Relaxed structures from a DFT study of these cases:
- RuO4 adsorbed on a full inhibitor layer of benzotriazole (bound by benzotriazole → C6H4N3* + ½ H2; 4.7 per nm²) on bare Cu(111)
- the reaction [C6H3N3]H* + RuO4 → [C6H3N3]ORuO2(OH)* at a full inhibitor layer of benzotriazole (bound by benzotriazole → C6H4N3* + ½ H2; 4.7 per nm²) on bare Cu(111)
- the reaction RuO4 → RuO3* + O* at a full inhibitor layer of benzotriazole (bound by benzotriazole → C6H4N3* + ½ H2; 4.7 per nm²) on bare Cu(111)
- the reaction RuO4 → RuO4* (between the inhibitors) at a full inhibitor layer of benzotriazole (bound by benzotriazole → C6H4N3* + ½ H2; 4.7 per nm²) on bare Cu(111)
- RuO4 adsorbed on a full inhibitor layer of benzotriazole (bound by benzotriazole → C6H4N3* + ½ H2; 4.7 per nm²), less one molecule per cell, on bare Cu(111)
- the reaction RuO4 → RuO3* + O* at a full inhibitor layer of benzotriazole (bound by benzotriazole → C6H4N3* + ½ H2; 4.7 per nm²), less one molecule per cell, on bare Cu(111)
- the reaction RuO4 → RuO4* (between the inhibitors) at a full inhibitor layer of benzotriazole (bound by benzotriazole → C6H4N3* + ½ H2; 4.7 per nm²), less one molecule per cell, on bare Cu(111)

They can include metastable forms and reference structures, such as a clean host or a free molecule. Learned potentials proposed many of the starting structures, and made any amorphous part.

A slab (C42Cu108H28N21O4Ru), relaxed in r2SCAN+rVV10 with the first 54 atoms held:
204
Lattice="13.0813 0 0 -6.5407 11.3288 0 0 0 30" pbc="T T F"
Cu 2.907 0 6
Cu 7.267 0 6
Cu 11.628 0 6
Cu 0.727 1.259 6
Cu 5.087 1.259 6
Cu 9.448 1.259 6
Cu -1.454 2.518 6
Cu 2.907 2.518 6
Cu 7.267 2.518 6
Cu 0.727 3.776 6
Cu 5.087 3.776 6
Cu 9.448 3.776 6
Cu -1.454 5.035 6
Cu 2.907 5.035 6
Cu 7.267 5.035 6
Cu -3.634 6.294 6
Cu 0.727 6.294 6
Cu 5.087 6.294 6
Cu -1.454 7.553 6
Cu 2.907 7.553 6
Cu 7.267 7.553 6
Cu -3.634 8.811 6
Cu 0.727 8.811 6
Cu 5.087 8.811 6
Cu -5.814 10.07 6
Cu -1.453 10.07 6
Cu 2.907 10.07 6
Cu 1.454 0 8.056
Cu 5.814 0 8.056
Cu 10.174 0 8.056
Cu -0.727 1.259 8.056
Cu 3.634 1.259 8.056
Cu 7.994 1.259 8.056
Cu 1.454 2.518 8.056
Cu 5.814 2.518 8.056
Cu 10.174 2.518 8.056
Cu -0.727 3.776 8.056
Cu 3.634 3.776 8.056
Cu 7.994 3.776 8.056
Cu -2.907 5.035 8.056
Cu 1.454 5.035 8.056
Cu 5.814 5.035 8.056
Cu -0.727 6.294 8.056
Cu 3.634 6.294 8.056
Cu 7.994 6.294 8.056
Cu -2.907 7.553 8.056
Cu 1.454 7.553 8.056
Cu 5.814 7.553 8.056
Cu -5.087 8.811 8.056
Cu -0.727 8.811 8.056
Cu 3.634 8.811 8.056
Cu -2.907 10.07 8.056
Cu 1.454 10.07 8.056
Cu 5.814 10.07 8.056
Cu 6.506 1.227 10.106
Cu 2.178 1.252 10.111
Cu 10.912 1.269 10.108
Cu -0.002 2.502 10.149
Cu 4.35 2.503 10.112
Cu 8.703 2.511 10.093
Cu 2.178 3.774 10.12
Cu 6.537 3.769 10.085
Cu 4.364 5.006 10.111
Cu 8.742 5.019 10.104
Cu -2.188 6.268 10.111
Cu 2.154 6.274 10.103
Cu 6.528 6.285 10.099
Cu 0.011 7.549 10.09
Cu 4.324 7.526 10.054
Cu 8.723 7.526 10.135
Cu -2.191 8.81 10.113
Cu 2.167 8.807 10.109
Cu 6.549 8.78 10.051
Cu -4.376 10.057 10.092
Cu 4.34 10.106 10.056
Cu -2.187 11.295 10.127
Cu 2.153 11.314 10.109
Cu 6.523 11.314 10.128
Cu 10.91 3.752 10.153
Cu -0.02 4.994 10.158
Cu -0.012 10.048 10.157
Cu 5.116 8.832 11.931
Cu 0.735 1.149 12.135
Cu 4.998 1.168 12.132
Cu 9.439 1.241 12.077
Cu 7.23 2.5 12.104
Cu 2.954 2.572 12.141
Cu 9.388 3.647 12.13
Cu 5.146 3.816 12.148
Cu 7.273 4.981 12.099
Cu 0.65 6.226 12.116
Cu 5.136 6.294 12.126
Cu -1.45 7.565 12.058
Cu 2.814 7.572 12.126
Cu -3.619 8.812 12.145
Cu 7.234 10.019 12.095
Cu 2.899 10.094 12.139
Cu -3.662 11.263 12.133
Cu 7.319 0.059 12.169
Cu -1.41 2.575 12.228
Cu 0.783 3.782 12.229
Cu -1.479 5.067 12.231
Cu 2.94 5.061 12.151
Cu 7.198 7.586 12.201
Cu 0.748 8.843 12.198
Cu -1.485 9.994 12.241
Cu 5.045 11.322 12.172
Cu -3.577 6.351 12.253
O 7.903 6.247 13.286
O 3.701 6.354 13.447
O 4.014 9.084 13.466
N 1.325 1.621 13.935
N 1.816 2.913 13.866
N 5.481 3.068 13.949
N -2.634 5.319 13.937
N 7.43 9.386 13.948
N 11.343 0.59 14.042
N 4.824 1.868 13.96
N 9.71 4.172 13.967
N 0.596 6.832 13.958
N 1.316 7.985 14.002
N 0.299 11.075 14.018
N 11.592 1.922 14.095
N -0.747 10.214 14.065
Ru 4.897 7.72 14.364
N -4.501 9.786 14.472
N 6.526 9.018 14.864
N 1.273 1.156 15.132
N 9.171 3.927 15.114
H 3 5.23 15.134
N 0.399 6.287 15.121
N 11.247 0.033 15.22
N 4.586 1.419 15.152
C 2.106 3.252 15.163
C -2.772 5.867 15.182
H -1.752 7.79 15.179
C 7.178 0.01 15.3
H 8.722 1.544 15.251
C 5.688 3.386 15.255
H 6.763 5.261 15.278
C 1.654 8.15 15.313
N -1.07 9.871 15.278
C 11.7 2.232 15.408
H -0.766 4.317 15.546
H 3.035 9.838 15.468
C 2.658 4.397 15.736
C -2.283 7.04 15.746
O 5.192 6.926 15.802
C -4.667 9.716 15.819
C 8.107 0.89 15.858
C 6.295 4.481 15.861
C 9.536 4.96 15.93
C 1.747 2.139 15.95
C 5.117 2.337 16.011
C 1.02 7.101 16.016
C 2.497 9.053 15.979
C 11.464 1.03 16.115
C -1.043 3.414 16.075
C 7.118 9.211 16.068
C -0.228 10.555 16.099
H -2.89 10.594 16.657
C -3.846 10.138 16.869
C 2.765 4.404 17.111
C -2.518 7.223 17.092
C 8.151 0.938 17.234
C 6.263 4.509 17.241
C 1.857 2.159 17.341
C 9.323 5.144 17.297
C 2.619 8.893 17.342
C 5.151 2.353 17.406
C -1.032 3.364 17.45
C 1.106 6.994 17.408
C 6.635 9.029 17.369
C 11.502 0.992 17.514
H 5.648 8.624 17.545
C -0.153 10.599 17.494
H 3.21 5.266 17.59
H -2.141 8.119 17.566
H 8.839 1.624 17.712
H 6.672 5.372 17.75
H 1.551 1.305 17.93
C 2.347 3.316 17.904
H 8.791 4.401 17.876
H 0.581 6.207 17.934
C -3.232 6.284 17.865
H 3.26 9.577 17.886
C 7.318 0.129 18.039
H 11.335 0.066 18.049
H 4.722 1.544 17.98
C 5.723 3.455 18.003
H -0.785 4.26 18.005
C 1.916 7.899 18.055
C -4.336 9.977 18.146
H -0.797 9.985 18.112
C 11.773 2.176 18.164
C 7.473 9.414 18.394
H -3.369 6.471 18.924
H 2.456 3.384 18.981
H -3.734 10.298 18.99
H 7.404 0.206 19.117
H 5.745 3.525 19.085
H 2.028 7.846 19.132
H 11.812 2.196 19.247
H 7.141 9.303 19.42

A slab (C42Cu108H28N21O4Ru), relaxed in r2SCAN+rVV10 with the first 54 atoms held:
204
Lattice="13.0813 0 0 -6.5407 11.3288 0 0 0 30" pbc="T T F"
Cu 2.907 0 6
Cu 7.267 0 6
Cu 11.628 0 6
Cu 0.727 1.259 6
Cu 5.087 1.259 6
Cu 9.448 1.259 6
Cu -1.454 2.518 6
Cu 2.907 2.518 6
Cu 7.267 2.518 6
Cu 0.727 3.776 6
Cu 5.087 3.776 6
Cu 9.448 3.776 6
Cu -1.454 5.035 6
Cu 2.907 5.035 6
Cu 7.267 5.035 6
Cu -3.634 6.294 6
Cu 0.727 6.294 6
Cu 5.087 6.294 6
Cu -1.454 7.553 6
Cu 2.907 7.553 6
Cu 7.267 7.553 6
Cu -3.634 8.811 6
Cu 0.727 8.811 6
Cu 5.087 8.811 6
Cu -5.814 10.07 6
Cu -1.453 10.07 6
Cu 2.907 10.07 6
Cu 1.454 0 8.056
Cu 5.814 0 8.056
Cu 10.174 0 8.056
Cu -0.727 1.259 8.056
Cu 3.634 1.259 8.056
Cu 7.994 1.259 8.056
Cu 1.454 2.518 8.056
Cu 5.814 2.518 8.056
Cu 10.174 2.518 8.056
Cu -0.727 3.776 8.056
Cu 3.634 3.776 8.056
Cu 7.994 3.776 8.056
Cu -2.907 5.035 8.056
Cu 1.454 5.035 8.056
Cu 5.814 5.035 8.056
Cu -0.727 6.294 8.056
Cu 3.634 6.294 8.056
Cu 7.994 6.294 8.056
Cu -2.907 7.553 8.056
Cu 1.454 7.553 8.056
Cu 5.814 7.553 8.056
Cu -5.087 8.811 8.056
Cu -0.727 8.811 8.056
Cu 3.634 8.811 8.056
Cu -2.907 10.07 8.056
Cu 1.454 10.07 8.056
Cu 5.814 10.07 8.056
Cu 4.335 0.002 10.138
Cu 6.523 1.227 10.108
Cu 10.919 1.247 10.111
Cu 2.174 1.263 10.105
Cu -0.011 2.486 10.12
Cu 4.367 2.504 10.137
Cu 8.706 2.511 10.084
Cu 2.174 3.772 10.073
Cu 6.533 3.765 10.068
Cu 4.363 5.007 10.1
Cu 8.733 5.024 10.093
Cu -2.198 6.26 10.088
Cu 2.153 6.296 10.106
Cu 6.545 6.307 10.102
Cu 0.003 7.525 10.112
Cu 4.326 7.539 10.079
Cu -2.208 8.792 10.084
Cu 2.166 8.794 10.149
Cu 6.54 8.777 10.092
Cu -4.357 10.059 10.106
Cu 0.004 10.05 10.091
Cu 4.328 10.066 10.121
Cu 2.175 11.304 10.07
Cu 6.531 11.308 10.099
Cu 10.909 3.745 10.166
Cu -0.033 5.037 10.151
Cu 8.714 7.54 10.162
Cu 9.452 1.256 12.035
Cu 7.298 0.031 12.118
Cu 0.708 1.183 12.136
Cu 7.237 2.513 12.087
Cu 2.933 2.634 12.11
Cu 9.355 3.677 12.125
Cu 0.72 3.761 12.081
Cu 2.928 5.058 12.07
Cu 7.269 5.055 12.054
Cu 5.092 6.296 12.085
Cu -1.477 7.531 12.056
Cu 0.63 8.701 12.147
Cu 5.078 8.776 12.081
Cu -1.46 10.037 12.073
Cu 7.239 9.998 12.066
Cu 5.075 1.142 12.195
Cu -1.423 2.535 12.248
Cu 5.123 3.856 12.173
Cu -1.474 5.054 12.25
Cu 0.693 6.207 12.238
Cu -3.622 6.302 12.159
Cu 2.975 7.566 12.174
Cu -3.572 8.841 12.189
Cu 2.88 10.079 12.203
Cu 5.06 11.215 12.154
Cu -3.677 11.319 12.184
Cu 7.207 7.503 12.276
N 1.95 0.885 13.848
N 1.535 10.566 13.826
N 2.419 2.174 13.918
N 5.674 3.132 13.913
N 9.508 4.326 13.934
N -2.686 5.379 13.922
N 11.669 0.436 14.003
N 5.476 1.784 14.013
N 2.603 7.053 14.014
N -4.118 8.648 14.038
N 0.796 9.41 13.964
N 11.902 1.779 14.071
N 1.446 6.339 14.069
N 7.811 7.925 14.114
H 9.217 1.65 14.905
N 1.693 0.375 15.031
H 6.083 5.75 15.047
N 9.022 4.069 15.104
C 1.663 11.068 15.09
N 5.515 1.353 15.242
C 2.461 2.487 15.226
C 5.837 3.584 15.178
C -2.605 5.789 15.227
H 4.779 8.5 15.232
N 0.476 9.154 15.188
H -2.016 10.24 15.193
N 5.084 11.18 15.163
H 3.175 4.529 15.347
N 1.045 6.109 15.287
C 2.951 7.314 15.296
H -1.131 7.391 15.321
N 7.374 7.793 15.335
C -3.806 9.003 15.303
C -1.052 2.059 15.394
C 8.767 0.918 15.565
H -0.524 4.169 15.568
C 5.996 4.876 15.683
C 4.022 8.026 15.845
C -2.765 9.777 15.824
C 2.022 1.337 15.927
C 2.841 3.656 15.891
C -1.808 6.741 15.86
C 1.01 10.159 15.946
C 5.735 2.456 16.019
C 9.603 4.957 15.961
C 11.833 0.835 16.078
C -0.767 3.245 16.079
C 1.953 6.716 16.101
C -4.816 8.455 16.125
C 8.694 1.132 16.924
C 6.023 5.008 17.049
C -1.901 6.8 17.235
C 4.062 8.103 17.22
C -2.761 9.956 17.187
C 2.003 1.317 17.329
H 9.114 2.042 17.333
C 2.805 3.619 17.264
C 9.489 5.057 17.349
C 0.964 10.372 17.326
C 5.784 2.59 17.406
C 11.829 0.78 17.476
C -0.771 3.169 17.455
H 6.11 5.996 17.487
C 2.004 6.819 17.496
C -4.795 8.642 17.512
H -1.981 10.565 17.631
H 4.881 8.628 17.696
C 8.093 0.199 17.796
H 3.105 4.495 17.823
H -1.288 7.52 17.764
H 1.671 0.439 17.863
C 5.898 3.88 17.901
H 8.822 4.414 17.907
C 2.406 2.462 17.973
H -0.555 4.063 18.027
C -2.783 5.982 17.972
C 3.069 7.51 18.035
C -3.753 9.388 18.021
H 0.488 9.656 17.984
H 5.106 11.176 17.994
H 5.661 1.749 18.074
C -1.034 1.964 18.145
H 1.24 6.363 18.114
H 7.527 8.208 18.153
H 8.083 0.415 18.858
H -2.83 6.083 19.049
H 2.404 2.494 19.056
H 3.162 7.603 19.111
H -3.693 9.549 19.092
H -1.036 1.975 19.229
O 5.765 4.031 19.244
O 6.145 6.917 19.754
Ru 6.695 5.381 20.215
O 8.321 4.965 20.382
H 5.123 3.991 21.271
O 5.662 4.712 21.634

A slab (C36Cu108H24N18O4Ru), relaxed in r2SCAN+rVV10 with the first 54 atoms held:
191
Lattice="13.0813 0 0 -6.5407 11.3288 0 0 0 30" pbc="T T F"
Cu 2.907 0 6
Cu 7.267 0 6
Cu 11.628 0 6
Cu 0.727 1.259 6
Cu 5.087 1.259 6
Cu 9.448 1.259 6
Cu -1.454 2.518 6
Cu 2.907 2.518 6
Cu 7.267 2.518 6
Cu 0.727 3.776 6
Cu 5.087 3.776 6
Cu 9.448 3.776 6
Cu -1.454 5.035 6
Cu 2.907 5.035 6
Cu 7.267 5.035 6
Cu -3.634 6.294 6
Cu 0.727 6.294 6
Cu 5.087 6.294 6
Cu -1.454 7.553 6
Cu 2.907 7.553 6
Cu 7.267 7.553 6
Cu -3.634 8.811 6
Cu 0.727 8.811 6
Cu 5.087 8.811 6
Cu -5.814 10.07 6
Cu -1.453 10.07 6
Cu 2.907 10.07 6
Cu 1.454 0 8.056
Cu 5.814 0 8.056
Cu 10.174 0 8.056
Cu -0.727 1.259 8.056
Cu 3.634 1.259 8.056
Cu 7.994 1.259 8.056
Cu 1.454 2.518 8.056
Cu 5.814 2.518 8.056
Cu 10.174 2.518 8.056
Cu -0.727 3.776 8.056
Cu 3.634 3.776 8.056
Cu 7.994 3.776 8.056
Cu -2.907 5.035 8.056
Cu 1.454 5.035 8.056
Cu 5.814 5.035 8.056
Cu -0.727 6.294 8.056
Cu 3.634 6.294 8.056
Cu 7.994 6.294 8.056
Cu -2.907 7.553 8.056
Cu 1.454 7.553 8.056
Cu 5.814 7.553 8.056
Cu -5.087 8.811 8.056
Cu -0.727 8.811 8.056
Cu 3.634 8.811 8.056
Cu -2.907 10.07 8.056
Cu 1.454 10.07 8.056
Cu 5.814 10.07 8.056
Cu 4.371 0.002 10.099
Cu 2.158 1.248 10.078
Cu 6.533 1.221 10.13
Cu 10.922 1.247 10.114
Cu -0.022 2.5 10.072
Cu 4.379 2.504 10.12
Cu 8.704 2.526 10.103
Cu 2.178 3.773 10.089
Cu 6.521 3.765 10.072
Cu -0.04 5.021 10.099
Cu 8.721 5.026 10.108
Cu -2.198 6.276 10.069
Cu 2.193 6.281 10.103
Cu 6.506 6.303 10.137
Cu 4.352 7.542 10.075
Cu 8.712 7.537 10.147
Cu 0.008 7.552 10.092
Cu -2.211 8.802 10.09
Cu 2.177 8.795 10.148
Cu 6.556 8.798 10.111
Cu -4.37 10.055 10.07
Cu 0.022 10.051 10.11
Cu 4.339 10.083 10.132
Cu 2.176 11.316 10.07
Cu 6.539 11.3 10.135
Cu 10.888 3.761 10.159
Cu 4.349 5.017 10.152
Cu 9.46 1.26 12.042
Cu 2.909 0.024 12.061
Cu 0.761 1.282 12.126
Cu 2.892 2.472 12.081
Cu 7.239 2.498 12.102
Cu 0.688 3.766 12.072
Cu 7.245 5.015 12.062
Cu -3.619 6.316 12.144
Cu 0.711 6.25 12.076
Cu -1.47 7.567 12.054
Cu 2.924 7.579 12.145
Cu 5.1 8.815 12.054
Cu -1.442 10.038 12.079
Cu 7.307 0.006 12.162
Cu 5.066 1.138 12.222
Cu -1.445 2.558 12.172
Cu 9.358 3.68 12.198
Cu 5.088 3.809 12.165
Cu 2.808 4.901 12.171
Cu -1.434 5.095 12.197
Cu 5.053 6.322 12.205
Cu 7.219 7.449 12.206
Cu 0.666 8.677 12.206
Cu -3.579 8.867 12.175
Cu -5.765 10.081 12.164
Cu 2.925 10.098 12.181
Cu 5.102 11.247 12.213
N -2.686 5.513 13.815
N 3.763 6.743 13.832
N -4.771 9.266 13.811
N 1.69 10.517 13.822
N -0.808 1.906 13.92
N 5.578 3.148 13.933
N 12.051 0.559 14.035
N 5.39 1.797 14.043
N 9.691 4.342 14.023
N 3.057 5.561 13.983
N 7.644 8.072 14.027
N 1.037 9.316 14.026
H 3.113 0.31 14.775
H 9.432 1.626 14.805
H -1.385 7.904 14.791
H 4.931 9.16 14.925
H -0.108 4.477 15.017
H 6.231 5.733 15.019
C -2.548 6.081 15.053
C 3.848 7.273 15.091
C -4.523 9.779 15.056
C 1.916 11.027 15.07
C -0.536 2.351 15.176
C 5.899 3.586 15.174
N 2.709 5.324 15.2
N 12.17 0.126 15.254
N 5.571 1.353 15.253
N 9.39 4.145 15.262
N 7.464 7.817 15.279
N 0.849 9.047 15.274
C 9.053 0.882 15.498
C -1.908 7.246 15.476
C -3.874 10.94 15.475
C 4.434 8.443 15.569
C -0.229 3.621 15.672
C 6.197 4.86 15.658
C 3.185 6.368 15.947
C -0.619 1.219 16.018
C 5.887 2.446 16.008
C 9.893 5.211 15.958
C -5.071 8.861 15.974
C 1.381 10.092 15.979
C -1.95 7.512 16.829
C -3.814 11.154 16.837
C 9.116 1.082 16.86
C 4.353 8.659 16.929
C -0.071 3.725 17.036
C 6.475 4.954 17.002
H 3.216 0.719 17.203
H 9.564 1.996 17.232
H -1.47 8.411 17.198
C 9.856 5.494 17.326
C 3.101 6.602 17.322
H 4.792 9.562 17.335
C -0.457 1.343 17.402
C 6.167 2.562 17.374
H 6.715 5.927 17.415
C -5.013 9.094 17.351
C 1.451 10.306 17.358
H 0.168 4.688 17.472
O 3.289 3.111 17.683
C -2.605 6.654 17.739
C 8.604 0.139 17.778
C 6.463 3.823 17.849
C 3.701 7.751 17.793
C -4.382 10.25 17.762
C -0.206 2.607 17.891
H 6.147 1.696 18.023
H 9.36 4.825 18.017
H 2.594 5.906 17.979
H 12.555 0.482 18.055
H 7.639 8.39 18.052
H 1.053 9.578 18.055
H 8.687 0.348 18.838
H -2.619 6.924 18.788
H -4.316 10.487 18.817
H 6.673 3.955 18.903
H 3.665 7.972 18.854
H -0.087 2.754 18.957
Ru 2.993 3.074 19.354
O 2.314 1.573 19.778
O 1.934 4.344 19.764
O 4.473 3.274 20.163

A slab (C36Cu108H24N18O4Ru), relaxed in r2SCAN+rVV10 with the first 54 atoms held:
191
Lattice="13.0813 0 0 -6.5407 11.3288 0 0 0 30" pbc="T T F"
Cu 2.907 0 6
Cu 7.267 0 6
Cu 11.628 0 6
Cu 0.727 1.259 6
Cu 5.087 1.259 6
Cu 9.448 1.259 6
Cu -1.454 2.518 6
Cu 2.907 2.518 6
Cu 7.267 2.518 6
Cu 0.727 3.776 6
Cu 5.087 3.776 6
Cu 9.448 3.776 6
Cu -1.454 5.035 6
Cu 2.907 5.035 6
Cu 7.267 5.035 6
Cu -3.634 6.294 6
Cu 0.727 6.294 6
Cu 5.087 6.294 6
Cu -1.454 7.553 6
Cu 2.907 7.553 6
Cu 7.267 7.553 6
Cu -3.634 8.811 6
Cu 0.727 8.811 6
Cu 5.087 8.811 6
Cu -5.814 10.07 6
Cu -1.453 10.07 6
Cu 2.907 10.07 6
Cu 1.454 0 8.056
Cu 5.814 0 8.056
Cu 10.174 0 8.056
Cu -0.727 1.259 8.056
Cu 3.634 1.259 8.056
Cu 7.994 1.259 8.056
Cu 1.454 2.518 8.056
Cu 5.814 2.518 8.056
Cu 10.174 2.518 8.056
Cu -0.727 3.776 8.056
Cu 3.634 3.776 8.056
Cu 7.994 3.776 8.056
Cu -2.907 5.035 8.056
Cu 1.454 5.035 8.056
Cu 5.814 5.035 8.056
Cu -0.727 6.294 8.056
Cu 3.634 6.294 8.056
Cu 7.994 6.294 8.056
Cu -2.907 7.553 8.056
Cu 1.454 7.553 8.056
Cu 5.814 7.553 8.056
Cu -5.087 8.811 8.056
Cu -0.727 8.811 8.056
Cu 3.634 8.811 8.056
Cu -2.907 10.07 8.056
Cu 1.454 10.07 8.056
Cu 5.814 10.07 8.056
Cu 4.352 -0.001 10.111
Cu 2.16 1.241 10.065
Cu 6.545 1.242 10.121
Cu 10.922 1.241 10.109
Cu -0.019 2.489 10.128
Cu 4.379 2.495 10.098
Cu 8.703 2.522 10.113
Cu 2.154 3.779 10.071
Cu 6.52 3.76 10.087
Cu -0.031 5.041 10.131
Cu 4.346 4.991 10.114
Cu 8.739 5.014 10.1
Cu -2.194 6.265 10.075
Cu 2.169 6.279 10.145
Cu 6.535 6.299 10.082
Cu 0.008 7.534 10.11
Cu 4.323 7.53 10.088
Cu -2.22 8.798 10.09
Cu 6.54 8.79 10.098
Cu -4.364 10.063 10.104
Cu 0.009 10.056 10.087
Cu 4.326 10.059 10.121
Cu 2.184 11.305 10.07
Cu 6.532 11.291 10.112
Cu 10.912 3.736 10.178
Cu 8.709 7.54 10.153
Cu 2.164 8.791 10.159
Cu 9.465 1.259 12.035
Cu 2.912 2.483 11.995
Cu 7.254 5.04 12.037
Cu -1.498 7.558 12.049
Cu 7.319 0.041 12.104
Cu 0.717 1.184 12.124
Cu 0.666 3.786 12.079
Cu -3.645 6.329 12.148
Cu 5.081 6.26 12.074
Cu 5.078 8.765 12.076
Cu -1.461 10.031 12.068
Cu 7.284 10.012 12.134
Cu 5.089 11.203 12.141
Cu 2.931 0.006 12.164
Cu 5.103 1.127 12.178
Cu 7.284 2.562 12.161
Cu 9.41 3.698 12.181
Cu 5.116 3.762 12.228
Cu 2.915 5.043 12.16
Cu -1.493 5.085 12.195
Cu 0.672 6.263 12.213
Cu 7.182 7.46 12.196
Cu 2.975 7.566 12.199
Cu 0.625 8.741 12.159
Cu -3.593 8.863 12.208
Cu 2.897 10.087 12.219
Cu 11.63 2.495 12.297
O 3.488 3.686 13.528
O 2.132 1.235 13.55
N -2.763 5.553 13.845
N 1.614 10.582 13.837
N 6.297 2.776 13.891
O 0.808 3.641 13.909
N -4.626 9.088 13.92
N 11.756 0.342 14.006
N 5.588 1.616 14.04
N 9.675 4.343 14.018
N 2.49 7.178 14.043
N 7.557 8.057 14.025
N 0.749 9.517 13.965
N 11.803 1.691 14.135
N 1.318 6.492 14.057
Ru 2.216 2.793 14.662
H 7.059 5.417 14.797
H 9.443 1.606 14.911
H -1.553 7.96 14.911
C 6.187 3.442 15.076
C -2.653 6.089 15.1
N 5.418 11.02 15.119
H -2.929 11.113 15.109
C 1.673 11.153 15.081
N 5.082 1.486 15.23
N 9.387 4.093 15.249
N 7.186 7.82 15.242
N 0.283 9.38 15.162
C -4.416 9.522 15.196
N 0.888 6.225 15.256
C 2.824 7.384 15.34
H 4.638 8.591 15.354
C -1.026 1.922 15.451
C 6.554 4.73 15.464
C 8.858 0.963 15.554
C -2.054 7.257 15.564
H -0.851 4.073 15.716
C -3.578 10.503 15.722
C 5.448 2.6 15.93
C 3.875 8.087 15.935
C 0.845 10.373 15.913
C 9.829 5.164 15.977
C 7.857 8.715 16.024
C 12.138 0.651 16.069
C 1.804 6.77 16.105
C -0.868 3.102 16.19
O 2.332 2.698 16.324
C 6.201 5.117 16.738
C 8.685 1.262 16.89
C -2.075 7.457 16.927
H 6.437 6.124 17.052
C -3.6 10.662 17.091
C 5.128 2.988 17.236
H 9.171 2.145 17.287
C 3.867 8.142 17.313
H -1.608 8.349 17.326
C 0.684 10.679 17.267
C 12.345 0.527 17.447
C 9.791 5.389 17.355
C 7.854 8.879 17.413
H 3.573 0.095 17.532
C -0.662 2.96 17.544
C 1.822 6.824 17.503
C 5.518 4.251 17.621
C 7.893 0.461 17.739
C -2.691 6.545 17.81
H 4.65 8.694 17.82
H 4.554 2.341 17.884
C -4.412 9.865 17.927
H 0.057 10.069 17.905
H 5.864 10.882 17.913
H 9.322 4.678 18.023
H 7.245 8.248 18.048
H -0.522 3.849 18.147
H 1.042 6.35 18.086
C 2.862 7.515 18.087
C -0.603 1.693 18.167
H 5.262 4.612 18.61
H 7.797 0.741 18.781
H -2.691 6.765 18.872
H -4.387 10.034 18.997
H -0.434 1.644 19.237
H 2.912 7.594 19.166
